Relaxed structures from a DFT study of these cases:
- solid C2H4Cl6Ge2 (SMILES [Cl][Ge]([Cl])([Cl])[CH2][CH2][Ge]([Cl])([Cl])[Cl]); molecular crystal, 2 formula units per primitive cell, hypothetical packing copied from the Si analogue
- gaseous C2H4Cl6Ge2 (SMILES [Cl][Ge]([Cl])([Cl])[CH2][CH2][Ge]([Cl])([Cl])[Cl]); 2 formula units per primitive cell, hypothetical packing copied from the Si analogue

They can include metastable forms, forms that only their symmetry keeps from distorting, and reference structures, such as a clean host or a free molecule. Many lattices were held, and may come from another functional.

The crystal (C2H4Cl6Ge2), relaxed in rev-vdW-DF2 with the lattice free:
{"group": "P2_1/c", "cell": {"a": 6.212, "b": 9.528, "c": 11.127, "beta": 121.93}, "sites": [["C", "4e", 0.1293, 0.5178, 0.0119], ["Cl", "4e", 0.1019, 0.6424, 0.6045], ["Cl", "4e", 0.3208, 0.2032, 0.2978], ["Cl", "4e", 0.3417, 0.6, 0.3562], ["Ge", "4e", 0.3037, 0.6612, 0.1597], ["H", "4e", 0.117, 0.5618, 0.9167], ["H", "4e", 0.2587, 0.0731, 0.5487]]}

A free molecule (2 C, 6 Cl, 2 Ge and 4 H atoms), relaxed in rev-vdW-DF2:
14
pbc="F F F"
H -1.438 -0.552 -0.249
H -0.101 -0.603 -1.435
H 1.438 0.552 0.249
H 0.101 0.603 1.435
Cl -2.459 1.553 -2.837
Cl -1.908 2.872 0.346
Cl 0.69 2.773 -1.96
Cl 2.459 -1.553 2.837
Cl 1.908 -2.872 -0.346
Cl -0.69 -2.773 1.96
C -0.505 -0.061 -0.566
C 0.505 0.061 0.566
Ge -1.034 1.704 -1.238
Ge 1.034 -1.704 1.238
